Relaxed structures: amorphous Sb41Te47S12

A learned potential made each cell by melting and quenching, and DFT then relaxed it at 0 K.

A cell of the glass, with its volume free (S12Sb40Te46), relaxed in r2SCAN+rVV10:
98
Lattice="14.8677 0 0 0 14.8677 0 0 0 14.8677" pbc="T T T"
Te 11.899 2.861 0.158
Sb 7.432 12.412 0.246
Te 10.264 13.776 0.156
Te 11.083 7.171 0.685
Sb 5.982 5.137 0.854
Sb 0.332 5.249 1.22
S 7.164 7.417 1.338
Sb 8.867 1.236 1.355
Te 2.225 9.02 1.43
Te 6.412 14.719 1.631
Te 2.43 14.643 1.658
Sb 12.382 5.055 1.877
Te 13.747 13.027 2.129
Sb 14.819 1.17 2.275
S 10.462 10.74 2.263
Te 3.911 5.542 2.812
Te 7.664 3.745 2.909
Sb 10.998 13.073 2.872
S 0.734 3.525 3.017
Sb 8.877 7.108 3.11
Sb 0.806 7.334 3.243
Sb 4.992 8.197 3.354
Te 13.309 8.949 3.363
Te 2.404 10.879 3.535
Te 6.703 10.985 3.556
Te 11.767 1.669 3.992
Sb 9.221 9.862 4.199
Te 4.159 1.989 4.314
Sb 14.453 11.297 4.525
Te 0.589 0.257 4.943
Sb 5.645 4.429 4.975
Sb 13.186 4.258 5.095
Te 6.935 7.334 5.32
Sb 2.946 8.47 5.459
Te 7.911 14.635 5.54
Sb 9.236 2.522 5.626
Te 3.563 13.313 5.559
Sb 1.892 2.744 5.922
Te 11.86 12.494 5.866
Te 10.678 5.354 6.115
S 14.689 6.189 6.206
Sb 6.081 12.033 6.286
Sb 12.933 0.663 6.434
Sb 4.719 0.676 6.989
Te 3.477 5.647 7.026
Sb 13.003 7.728 6.962
S 13.887 2.983 7.134
S 7.113 3.342 7.08
Te 0.21 9.788 7.211
Te 4.628 9.742 7.407
S 10.485 1.733 7.636
Te 8.613 11.049 7.761
Sb 9.455 13.751 7.795
S 2.63 1.615 7.982
Sb 7.782 5.54 8.027
Sb 13.098 11.616 8.333
Sb 2.706 11.882 8.424
Sb 11.458 3.857 8.703
Te 14.839 13.769 8.81
Te 5.073 13.387 9.077
Te 5.2 5.995 9.182
Sb 0.542 5.274 9.57
Te 12.899 6.595 9.707
Te 9.641 8.342 9.677
Te 7.811 0.395 9.784
Te 2.157 7.447 10.208
Te 9.071 4.328 10.308
Sb 8.58 10.722 10.811
Te 11.094 12.743 10.827
Te 5.819 9.595 10.853
Te 13.96 9.799 10.903
S 2.465 11.113 10.904
Te 12.014 1.775 10.955
Sb 0.273 1.227 11.192
Te 5.615 2.845 11.176
Sb 4.574 12.051 11.861
Te 2.89 14.831 12.028
Sb 9.457 6.902 12.126
Sb 9.294 14.784 12.127
Te 0.266 4.077 12.261
Sb 3.531 4.353 12.336
Sb 13.565 12.27 12.316
S 7.055 6.451 12.358
Sb 12.204 4.13 12.531
Sb 1.272 8.823 12.542
S 7.336 13.219 12.75
Sb 12.424 8.369 13.117
Sb 5.504 1.096 13.509
Sb 6.337 8.56 13.479
S 14.537 7.165 13.608
Te 9.14 9.567 13.562
Te 14.225 0.411 13.728
Te 8.043 2.491 13.808
Te 3.811 6.736 13.916
Sb 1.599 13.439 14.139
Te 12.92 10.743 14.578
Te 4.477 11.431 14.697
Te 3.675 2.907 14.782

A cell of the glass, with its volume free (S12Sb42Te48), relaxed in r2SCAN+rVV10:
102
Lattice="15.0534 0 0 0 15.0534 0 0 0 15.0534" pbc="T T T"
Te 14.971 13.477 0.067
S 2.685 11 0.54
Te 6.948 6.612 0.791
Sb 8.58 3.414 0.959
Te 14.417 9.007 0.998
Te 7.092 12.644 0.982
Sb 7.026 9.601 1.227
S 1.363 1.681 1.257
Te 11.296 11.892 1.324
Te 14.286 4.814 1.602
S 3.34 6.049 1.932
Te 12.228 0.804 2.007
Te 10.272 7.661 2.017
Sb 3.897 3.66 2.179
Sb 2.036 9.198 2.201
Sb 2.028 14.568 2.286
Te 7.662 1.109 2.41
S 5.015 9.784 2.766
Sb 13.728 11.919 2.808
Sb 4.982 12.272 2.915
Sb 14.8 2.342 2.985
Sb 12.87 7.864 3.201
Te 8.859 9.592 3.495
Te 4.324 0.594 3.713
Te 6.091 4.273 3.921
Sb 4.91 6.836 3.914
S 0.6 14.914 4.232
Te 1.79 11.124 4.3
Sb 12.877 14.315 4.335
Te 2.107 3.733 4.489
Te 11.896 3.79 4.459
Sb 9.398 5.596 4.628
Te 0.63 7.115 4.693
Te 10.083 13.398 4.704
Te 12.555 10.207 4.774
Sb 8.829 0.917 4.956
Te 6.777 12.109 5.108
Te 7.331 7.827 5.821
Sb 2.739 1.258 5.991
Sb 3.021 6.205 6.191
Te 11.125 7.238 6.17
Sb 0.3 9.434 6.332
Sb 6.145 14.978 6.25
Sb 4.467 10.866 6.591
Sb 13.367 5.482 6.665
Te 8.558 3.833 6.764
Sb 11.307 2.407 6.92
Te 14.33 1.916 6.961
S 4.776 1.943 7.238
Te 3.248 13.3 7.337
Te 9.393 10.557 7.389
Te 13.129 12.661 7.455
Sb 10.271 13.179 7.771
Te 2.667 8.611 7.92
S 13.789 7.762 8.046
Te 5.384 4.836 8.141
S 11.976 4.255 8.524
S 7.193 14.464 8.527
Te 6.821 7.222 8.596
Sb 9.615 5.829 8.713
Te 1.388 4.819 9.004
Sb 11.734 10.082 9.158
Te 5.799 10.918 9.19
Sb 7.587 2.104 9.583
Sb 15.044 12.516 9.627
Sb 14.739 2.484 9.667
Sb 5.149 13.613 9.785
Sb 0.325 7.486 9.969
Te 2.183 1.223 10.095
Te 10.157 1.065 10.206
Sb 3.802 4.262 10.638
Sb 10.193 8.162 10.668
Te 10.687 12.204 10.828
Te 8.373 4.553 11.075
Te 14.122 10.236 11.099
Te 13.72 14.507 11.145
Sb 3.668 9.509 11.231
Te 13.358 5.88 11.254
S 5.846 1.751 11.354
S 4.849 6.373 11.493
Sb 8.452 10.467 11.455
Te 2.607 12.17 11.815
Sb 10.849 3.362 11.947
Te 7.12 13.289 12.131
Sb 0.994 0.314 12.604
Sb 12.14 7.923 12.773
Te 1.717 8.025 12.992
Te 5.699 9.418 13.187
Te 14.076 2.295 13.306
Sb 8.335 7.155 13.468
Sb 6.662 1.107 13.635
Te 2.848 3.96 13.734
Sb 4.107 6.607 13.905
Sb 5.049 12.52 13.936
Sb 0.14 4.843 13.975
Sb 0.834 10.872 13.953
Te 9.922 1.741 14.08
Te 9.468 9.777 14.079
Te 10.8 5.787 14.208
Te 4.105 0.194 14.5
S 6.5 3.421 14.708
Sb 12.228 14.023 14.82

A cell of the glass, with its volume free (S12Sb40Te46), relaxed in r2SCAN+rVV10:
98
Lattice="15.0246 0 0 0 15.0246 0 0 0 15.0246" pbc="T T T"
Sb 4.522 11.724 0.433
S 3.175 1.723 1.039
Te 10.987 4.575 0.985
S 11.747 10.178 1.141
Te 12.31 13.799 1.151
Sb 13.975 11.396 1.359
Te 6.126 14.143 1.591
Te 4.498 5.753 1.676
Te 8.896 7.703 1.729
Sb 12.351 7.762 1.72
Sb 6.929 3.381 2.054
Te 14.607 1.394 2.337
Te 2.128 13.097 2.307
Te 0.073 8.512 2.383
Te 9.23 1.621 2.512
Sb 1.26 3.656 2.727
Te 5.275 9.545 2.799
Sb 3.958 0.245 2.958
Sb 8.973 5.209 3.112
Sb 12.512 2.782 3.749
Te 14.074 5.167 3.804
Sb 7.772 9.091 4.022
Te 13.329 11.829 4.13
Sb 10.017 12.242 4.293
Te 11.54 7.966 4.533
Te 6.058 2.593 4.619
Sb 4.777 11.831 4.573
S 11.028 14.466 4.602
Sb 14.042 9.178 4.929
Te 6.948 6.598 5.064
Te 2.368 10.454 5.072
S 7.83 13.329 5.073
Sb 8.829 0.591 5.163
Sb 1.232 13.06 5.281
Te 2.053 2.559 5.372
Sb 4.052 4.656 5.39
Te 10.225 3.847 6.102
S 3.407 14.085 6.059
Te 13.462 1.587 6.192
Te 1.945 6.654 6.646
Sb 0.204 4.383 6.694
Te 6.023 10.559 6.868
Te 10.74 11.102 6.857
Sb 12.098 13.457 7.456
S 4.819 3.914 7.594
Sb 8.094 5.151 7.592
Te 0.509 11.987 8.032
Sb 7.846 12.514 8.003
Te 9.131 7.716 8.1
Sb 11.578 2.462 8.155
Te 9.952 0.068 8.367
Sb 3.818 12.98 8.367
Sb 0.713 14.897 8.482
Te 13.056 5.998 8.664
Te 6.058 14.596 8.695
Sb 14.042 8.733 8.793
Sb 2.949 9.303 8.851
Te 5.244 7.588 8.965
Te 1.137 3.086 9.212
Sb 3.511 5.246 9.195
S 2.689 14.643 9.885
Sb 13.181 12.659 9.985
S 13.928 0.06 10.114
Te 9.11 4.226 10.195
Te 11.803 9.729 10.218
Sb 10.401 6.875 10.448
Te 8.247 10.964 10.528
Sb 14.855 5.137 10.705
S 4.935 3.877 10.847
Te 0.993 8.536 10.811
Te 4.24 10.847 10.875
Sb 6.364 5.76 11.362
Sb 10.462 1.082 11.523
Te 7.682 0.828 11.768
Te 10.981 13.266 11.804
Te 12.791 3.717 11.926
Sb 1.938 11.755 12.262
Te 1.521 1.842 12.596
Sb 6.972 12.481 12.595
Te 8.882 8.194 12.781
Te 4.173 7.101 12.89
Sb 11.653 10.037 13.361
S 13.824 11.436 13.405
Te 3.808 13.748 13.367
Sb 10.499 5.812 13.504
Te 13.025 7.583 13.534
Sb 13.196 13.857 13.541
S 10.864 1.428 13.94
Te 7.443 4.679 13.92
S 6.17 10.564 13.958
Sb 14.42 2.884 14.082
Sb 3.536 4.62 14.226
Sb 8.514 0.696 14.542
Te 2.092 10.123 14.506
Te 8.941 12.915 14.629
Te 0.783 5.312 14.786
Sb 1.749 0.077 14.895
Sb 6.386 7.15 14.917

A cell of the glass, with its volume free (S12Sb42Te48), relaxed in r2SCAN+rVV10:
102
Lattice="15.1857 0 0 0 15.1857 0 0 0 15.1857" pbc="T T T"
S 6.377 1.602 0.024
Te 13.466 13.662 0.378
Te 11.462 0.406 0.649
S 3.419 10.698 0.703
Te 13.387 7.33 0.799
Sb 2.283 12.822 0.92
Sb 14.666 4.853 1.329
S 9.382 6.941 1.493
Te 7.143 10.689 1.599
Te 0.855 1.291 1.664
Te 4.924 7.579 1.71
Sb 10.607 13.237 1.917
Te 4.058 3.888 1.967
Te 9.505 3.055 2.183
Sb 7.656 5.349 2.151
Te 7.747 13.964 2.363
Te 4.194 14.299 2.405
Te 11.25 9.794 2.726
Sb 4.646 10.164 2.839
Sb 2.675 6.223 2.857
Te 0.45 11.914 2.926
Sb 11.694 6.977 3.04
Sb 14.446 14.588 3.131
Sb 7.427 1.458 3.326
Sb 8.511 9.181 3.618
Te 12.893 2.318 3.943
Sb 2.504 1.738 3.999
Sb 10.91 4.095 4.83
Te 14.11 7.257 4.831
S 2.203 9.479 4.915
Te 1.302 4.197 5.079
Sb 13.068 10.178 5.229
Te 12.317 13.067 5.226
Te 5.854 8.331 5.413
Te 8.766 0.362 5.511
Te 4.6 12.502 5.459
Te 3.638 6.021 5.58
Te 8.734 11.214 5.568
Sb 1.821 11.862 5.572
Te 0.831 0.009 5.698
Te 7.187 4.381 5.731
S 10.123 7.396 5.692
Sb 14.124 2.403 6.502
Te 4.802 1.554 6.636
Sb 9.263 2.751 6.858
Sb 1.677 8.237 6.972
Sb 10.634 9.563 6.97
S 12.379 4.366 7.113
Sb 8.098 6.768 7.063
Sb 14.132 6.104 7.442
Sb 5.776 10.331 7.468
Te 14.882 10.506 7.579
Te 12.033 0.857 7.848
Sb 13.31 13.298 7.847
Sb 3.783 14.322 7.854
Sb 2.802 2.604 8.436
Te 10.595 12.541 8.442
S 12.782 7.925 8.478
Te 5.166 6.344 8.617
Te 6.26 13.52 9.003
Sb 3.713 8.907 9.063
Te 9.655 5.362 9.291
Te 7.902 9.364 9.382
Te 6.809 2.685 9.624
Te 15.011 3.235 9.608
Te 2.154 11.775 9.796
S 3.149 0.693 9.948
Sb 12.389 2.402 10.302
Sb 11.09 7.714 10.301
Sb 4.056 4.432 10.415
Sb 0.319 14.368 10.628
Te 1.879 6.329 10.724
S 13.776 12.468 10.864
Sb 6.072 0.289 11.025
Sb 7.485 6.374 10.971
Sb 9.491 12.387 11.041
Sb 14.682 10.161 11.149
Te 8.957 15.132 11.527
Te 6.399 10.185 11.618
Te 12.771 6.042 11.841
Te 13.352 0.517 12.119
Sb 7.074 3.763 12.284
Sb 0.415 4.441 12.262
Sb 2.813 12.095 12.517
S 9.202 7.165 12.706
Te 5.252 7.913 12.715
Te 12.252 9.766 12.726
Sb 11.8 12.599 12.832
S 1.414 14.147 12.791
Te 9.775 3.073 12.855
Te 2.503 2.613 13.023
Te 0.877 10.346 13.588
Te 5.915 13.254 13.807
Sb 11.114 5.325 14.054
Sb 3.708 4.756 14.421
Sb 7.557 7.697 14.524
Te 13.164 3.34 14.709
Te 9.56 12.045 14.717
Sb 8.135 14.798 14.657
Te 1.324 6.25 14.767
Sb 4.407 0.248 14.931
S 7.033 5.291 14.924

A cell of the glass, with its volume free (S12Sb40Te46), relaxed in r2SCAN+rVV10:
98
Lattice="14.9251 0 0 0 14.9251 0 0 0 14.9251" pbc="T T T"
Te 13.633 1.965 0.016
Te 0.194 5.936 0.05
Sb 11.603 6.35 0.246
Te 9.659 8.518 0.306
Sb 3.591 12.111 0.342
Te 9.88 4.063 0.424
Te 1.351 10.253 0.468
Sb 11.846 10.398 0.535
Sb 11.207 14.923 0.786
S 8.123 1.195 0.878
Te 13.474 13.116 0.888
Sb 0.676 0.243 0.985
Sb 7.156 13.769 1.061
Sb 5.955 2.334 1.244
Te 2.523 2.726 1.735
Te 5.674 10.803 1.945
Sb 14.846 3.891 1.969
Te 4.116 7.089 2.028
Sb 8.232 5.73 2.081
Te 9.612 12.786 2.082
Sb 1.267 7.688 2.22
S 2.738 13.156 2.442
Te 13.222 9.127 2.719
S 11.682 1.257 2.831
Sb 0.249 11.229 2.982
Te 10.686 6.163 3.639
Te 6.24 14.496 3.676
Te 7.119 3.832 3.816
Sb 4.514 12.263 4.032
Sb 3.723 5.091 4.13
Te 14.909 0.842 4.177
Te 0.903 5.645 4.351
Sb 10.207 0.277 4.538
Te 9.668 9.478 4.476
Te 2.043 9.658 4.634
Te 11.637 12.793 4.822
Sb 2.761 0.731 4.939
Sb 6.997 7.89 4.909
Sb 9.996 4.574 5.788
S 6.291 10.116 5.785
Sb 14.257 13.452 5.791
Sb 8.332 11.57 5.953
Te 4.348 7.03 6.168
S 11.527 1.579 6.254
Sb 0.303 8.274 6.542
Te 13.294 10.37 6.486
Te 2.993 2.911 6.707
Sb 14.801 3.456 6.727
Te 12.459 5.527 6.925
Sb 11.018 8.653 6.903
Te 2.387 13.637 6.97
Te 8.269 6.558 7.158
Sb 6.052 4.48 7.257
Sb 5.457 0.43 7.613
Te 7.733 2.107 7.645
Sb 12.527 14.792 7.69
Sb 4.254 11.086 8.07
S 1.718 9.231 8.361
Te 9.46 10.548 8.368
Te 0.95 5.382 8.505
Te 6.576 12.819 8.478
Te 14.38 1.633 8.907
Te 5.65 8.936 9.32
Sb 11.934 3.897 9.525
S 9.944 5.381 9.747
Te 12.829 8.4 9.784
Te 14.379 12.274 9.754
Sb 1.955 14.169 9.935
Te 5.759 4.908 10.043
S 9.238 14.722 9.965
Sb 3.742 6.874 10.12
Te 4.535 0.942 10.307
Sb 0.456 9.724 10.409
Sb 10.971 13.056 10.415
Te 3.304 11.758 10.677
Sb 14.151 5.458 10.781
Sb 7.505 10.67 11.373
S 7.578 2.676 11.47
Te 8.041 7.828 11.596
Te 2.913 3.943 11.789
Sb 9.188 4.561 12.019
Te 0.329 3.142 12.147
Sb 6.016 14.152 12.067
Te 12.572 14.73 12.099
Sb 8.636 0.649 12.234
Te 11.322 2.776 12.214
Sb 11.263 8.654 12.263
S 11.722 6.24 12.727
Te 9.814 11.816 12.744
Sb 14.209 12.535 12.729
Te 3.817 7.659 12.95
Te 1.639 14.091 13.186
S 6.271 10.597 13.535
S 13.213 9.318 13.688
Sb 6.51 8.171 13.955
Te 4.635 0.452 14.219
Te 6.169 4.562 14.394
Sb 3.326 5.11 14.479

A cell of the glass, with its volume free (S12Sb42Te48), relaxed in r2SCAN+rVV10:
102
Lattice="15.1245 0 0 0 15.1245 0 0 0 15.1245" pbc="T T T"
Sb 12.22 10.508 0.263
Te 3.021 14.389 0.277
Te 8.319 14.7 0.277
Sb 14.52 13.558 0.609
S 9.748 10.067 0.707
Sb 6.345 5.558 0.838
Sb 3.532 11.389 1.025
S 1.209 3.117 1.268
Te 12.382 3.627 1.602
Sb 1.948 5.566 1.553
Te 11.899 13.134 1.739
Te 9.628 6.424 1.835
Te 3.435 8.541 1.837
Te 5.091 2.181 2.161
Sb 13.063 6.383 2.201
Te 13.778 9.544 2.417
Te 6.751 9.136 3.046
S 5.594 13.452 2.998
Sb 3.618 14.991 3.004
Sb 7.945 0.148 3.172
Te 15.066 0.192 3.292
Sb 14.821 3.028 3.298
S 0.235 6.059 3.314
Te 1.794 11.961 3.333
Sb 9.56 8.829 3.39
S 10.22 1.206 3.765
S 7.769 3.877 3.855
Te 4.385 5.901 4.051
Sb 1.953 9.256 4.133
Te 8.939 12.835 4.25
Sb 13.522 11.635 4.432
Sb 5.547 3.285 4.737
Te 2.178 2.885 5.137
Te 12.641 6.464 5.161
Sb 11.049 14.61 5.271
Sb 9.874 6.633 5.393
Sb 5.907 12.982 5.493
Sb 6.169 8.038 5.599
S 11.508 10.785 5.608
Sb 9.378 3.716 5.775
Sb 2.221 5.604 5.924
Te 13.126 2.208 5.993
Te 6.79 0.465 6.158
Sb 0.297 0.585 6.186
Te 3.905 9.58 6.276
Te 3.181 13.759 6.401
Te 0.031 10.626 6.532
Te 8.059 10.028 6.875
Sb 12.587 9.371 7.367
Sb 4.041 1.056 7.598
Te 7.333 4.098 7.678
Te 9.939 0.303 7.846
Te 13.726 13.715 7.816
Te 9.555 7.952 7.894
Te 4.015 5.503 8.108
Te 11.226 4.603 8.391
Te 0.034 6.835 8.474
Sb 13.545 2.947 8.722
Te 5.933 12.361 8.796
Te 1.399 1.383 9.005
S 11.962 11.112 9.068
Sb 2.762 7.976 9.162
Sb 12.26 0.367 9.514
Sb 1.029 13.466 9.453
Sb 8.651 12.302 9.614
Sb 9.127 3.281 9.742
Sb 5.59 15 9.775
Te 5.57 8.829 10.247
Te 1.086 10.539 10.252
S 11.884 7.683 10.371
Sb 2.24 4.183 10.52
Te 4.938 3.276 10.881
Sb 14.215 7.173 11.111
Sb 11.77 9.95 11.218
Te 8.705 5.621 11.305
Te 8.833 10.02 11.406
Te 3.514 14.283 11.596
Te 13.448 4.548 11.697
Sb 3.539 11.159 11.694
Te 8.134 14.213 11.772
Te 14.999 14.499 11.812
Te 2.577 6.764 11.87
Sb 5.554 6.616 11.971
Te 10.95 2.109 12.468
Te 11.498 13.439 12.711
Te 1.77 2.556 12.92
Sb 14.046 12.194 13.123
Sb 10.071 4.552 13.565
Sb 4.49 2.705 13.692
Sb 8.889 12.266 13.749
Sb 5.583 14.29 13.792
Te 1.863 10.635 13.93
Te 5.91 11.512 13.968
S 12.27 8.142 14.253
Te 6.421 7.932 14.387
Sb 14.532 3.685 14.465
Sb 9.871 7.905 14.492
S 4.268 4.981 14.571
S 13.945 0.592 14.721
Sb 11.421 0.344 14.807
Te 0.059 6.425 14.75
Te 7.843 3.376 14.876
